Relaxed point defects in ScCoSi (P4/nmm)

Each is one defect in a periodic cell, named by the atoms that it adds and removes. Nearby atoms may have rearranged, and its site needn't be the most stable one. Unless it was free, the lattice is the bulk crystal's, which may come from another functional.

One Sc vacancy (Co16Sc15Si16), relaxed in r2SCAN:
47
Lattice="0 7.5553 -6.3307 7.5553 0 -6.3307 0 -7.5553 -6.3307" pbc="T T T"
Sc 6.615 -0.94 -14.676
Sc 6.615 2.829 -14.676
Si 4.722 -2.833 -13.962
Si 4.707 0.944 -13.947
Co 6.597 0.944 -12.658
Co 6.624 -6.611 -12.643
Co 4.73 -4.718 -12.649
Co 2.837 -2.825 -12.649
Co 6.607 -2.841 -12.649
Co 0.944 -0.932 -12.643
Co 4.714 -0.948 -12.649
Co 2.82 0.944 -12.643
Co 4.714 2.837 -12.649
Co 6.607 4.73 -12.649
Si 6.608 -0.947 -11.353
Si 6.608 2.836 -11.353
Si 6.641 -4.752 -11.323
Si 2.803 -0.914 -11.323
Si 2.803 2.803 -11.323
Si 6.641 6.641 -11.323
Sc 4.71 -6.611 -10.637
Sc 0.944 -2.845 -10.638
Sc 4.722 -2.833 -10.632
Sc 4.734 0.944 -10.637
Sc 4.722 4.722 -10.632
Sc 2.833 -4.722 -8.35
Sc 2.829 -0.94 -8.345
Sc 6.611 -0.944 -8.35
Sc 2.829 2.829 -8.345
Sc 6.611 2.833 -8.35
Sc 2.833 6.611 -8.35
Si 0.944 -6.611 -7.626
Si 0.944 -2.848 -7.617
Si 4.722 -2.833 -7.632
Si 0.944 0.944 -7.551
Si 4.737 0.944 -7.617
Si 0.944 4.737 -7.617
Co 0.944 -4.735 -6.312
Co 2.837 -2.841 -6.318
Co 0.944 -0.959 -6.327
Co 4.73 -0.948 -6.319
Co 2.847 0.944 -6.327
Co 0.944 2.847 -6.327
Si 2.836 -0.947 -5.022
Si 2.836 2.836 -5.022
Sc 0.944 -2.822 -4.307
Sc 0.944 0.944 -4.297

One Co vacancy (Co15Sc16Si16, net moment 0.3 μB), relaxed in r2SCAN:
47
Lattice="0 7.5553 -6.3307 7.5553 0 -6.3307 0 -7.5553 -6.3307" pbc="T T T"
Sc 6.605 -0.932 -14.672
Sc 6.605 2.821 -14.672
Si 4.727 -2.862 -13.99
Si 4.67 0.944 -13.824
Co 6.611 -2.833 -12.661
Co 4.774 -0.997 -12.661
Co 6.635 0.944 -12.662
Co 4.774 2.885 -12.661
Co 6.611 4.722 -12.661
Si 2.833 -0.892 -11.499
Si 2.833 2.781 -11.499
Si 6.583 -4.717 -11.333
Si 6.639 -0.949 -11.333
Si 6.639 2.838 -11.333
Si 6.583 6.606 -11.333
Sc 0.957 -2.827 -10.651
Sc 4.71 -2.827 -10.651
Sc 0.943 0.944 -10.717
Sc 4.723 0.944 -10.717
Sc 4.71 4.716 -10.651
Sc 4.7 -6.611 -10.588
Sc 2.833 -0.922 -8.404
Sc 2.833 2.811 -8.404
Sc 2.833 -4.721 -8.275
Sc 6.617 -0.932 -8.341
Sc 6.617 2.821 -8.341
Sc 2.833 6.61 -8.275
Si 0.94 -2.805 -7.659
Si 4.727 -2.805 -7.659
Si 0.958 0.944 -7.661
Si 4.708 0.944 -7.661
Si 0.94 4.694 -7.659
Si 0.997 -6.611 -7.493
Co 0.892 -4.67 -6.331
Co 2.833 -2.809 -6.331
Co 0.958 -0.93 -6.331
Co 4.708 -0.93 -6.331
Co 2.833 0.944 -6.331
Co 6.587 0.944 -6.331
Co 0.958 2.819 -6.331
Co 4.708 2.819 -6.331
Co 2.833 4.698 -6.331
Co 0.892 6.559 -6.331
Si 2.833 -0.931 -5.001
Si 2.833 2.819 -5.001
Sc 0.957 -2.839 -4.32
Sc 0.966 0.944 -4.257

One Si vacancy (Co16Sc16Si15), relaxed in r2SCAN:
47
Lattice="0 7.5553 -6.3307 7.5553 0 -6.3307 0 -7.5553 -6.3307" pbc="T T T"
Sc 6.645 -0.911 -14.602
Sc 6.645 2.8 -14.602
Si 4.722 -2.833 -13.984
Si 4.722 0.944 -13.971
Co 6.615 -6.611 -12.663
Co 4.737 -4.714 -12.662
Co 2.841 -2.818 -12.661
Co 6.603 -2.848 -12.661
Co 4.707 -0.952 -12.662
Co 0.944 -0.94 -12.662
Co 2.829 0.944 -12.663
Co 6.598 0.944 -12.667
Co 4.707 2.841 -12.662
Co 6.603 4.737 -12.661
Si 6.614 -0.941 -11.381
Si 6.614 2.83 -11.381
Si 6.616 -4.727 -11.343
Si 2.828 -0.94 -11.343
Si 2.828 2.828 -11.343
Si 6.616 6.616 -11.343
Sc 0.944 0.944 -10.69
Sc 4.719 -6.611 -10.639
Sc 0.944 -2.836 -10.639
Sc 4.722 -2.833 -10.64
Sc 4.725 0.944 -10.639
Sc 4.722 4.722 -10.64
Sc 2.829 -4.727 -8.368
Sc 6.615 -0.94 -8.368
Sc 6.615 2.829 -8.368
Sc 2.829 6.615 -8.368
Sc 2.799 -0.911 -8.271
Sc 2.799 2.8 -8.271
Si 4.722 -2.833 -7.653
Si 0.944 -6.611 -7.643
Si 0.944 -2.833 -7.641
Si 4.722 0.944 -7.64
Si 0.944 4.722 -7.641
Co 0.944 -4.726 -6.332
Co 2.841 -2.848 -6.331
Co 0.944 -0.958 -6.336
Co 4.737 -0.952 -6.331
Co 2.846 0.944 -6.336
Co 0.944 2.847 -6.336
Si 2.83 -0.941 -5.05
Si 2.83 2.83 -5.05
Sc 0.944 0.944 -4.351
Sc 0.944 -2.831 -4.308
